Crystal record: Sc2Ru6C (Fm-3m)

This crystal was modelled from Hf2Ru6C (Fm-3m; itself a constructed crystal) by replacing Hf by Ti, then replacing Ti by Sc.

Structure relaxed by r2SCAN in the program VASP. Relaxed separately: PBEsol (GPAW), the machine-learned potential PET-MAD-S 1.6 and LDA (Quantum ESPRESSO).

Computing times, on virtual CPUs of a shared Intel Xeon server
Method | k-points | One run
r2SCAN (VASP) | 8×8×8 | not given
PBEsol (GPAW) | 8×8×8 | 2.3 min on 2 CPUs
LDA (Quantum ESPRESSO) | 8×8×8 | not given
PET-MAD-S 1.6 | n/a | under 1 s on 1 CPU
One run is the wall time to compute the 9-atom cell from scratch, at fixed geometry with those k-points, plus any analysis of its bands, orbitals and charges, which differs between methods.

The formation energy's elemental references include diamond-cubic C. Optical values are for the mean permittivity over polarisations, from direct transitions, broadened by 0.1 eV or more, and lack excitons, local fields and phonons. They have a k-mesh of their own (12×12×12), which can leave them a few per cent off. Free electrons have Gaussian fillings of 0.2 eV here, and an assumed damping of 0.1 eV. In tests on known metals, the reflectance of orange or red light was typically 5 points off, but up to 30 in coloured ones such as copper and gold. In tests on known crystals, the index and extinction at 193 nm were typically 0.1 off, and at times 0.6. The density of states is a broadened average over interpolated bands, and can be 20% or more from the value at the Fermi level itself.

The crystal is cubic, Fm-3m (No. 225), with a = 7.955 Å. Its sites are C 4a (0, 0, 0); Ru 24e (0, 0, 0.260); Sc 8c (1/4, 1/4, 1/4).

Property | r2SCAN | PBEsol | PET-MAD-S 1.6 | LDA
Formation energy (eV/atom) | −0.218 | −0.178 | −0.220 | −0.192
Volume per atom (Å³) | 13.98 | 13.66 | 14.00 | 13.37
Reflectance at 589 nm (%) | 61.5 | 59.6 | n/a | n/a
Refractive index at 589 nm | 3.28 | 2.82 | n/a | n/a
Extinction coefficient at 193 nm | 2.21 | 2.05 | n/a | n/a
Density of states at E_F (states/eV per atom) | 1.29 | 1.41 | n/a | 1.36
Highest phonon at Γ (cm⁻¹) | n/a | 512 | 573 | n/a

It has no band gap in r2SCAN, and the states at the Fermi level are mainly Ru d.

At 0 K, PBEsol finds no imaginary vibration at the zone centre, though PET-MAD-S 1.6 finds it unstable against strain.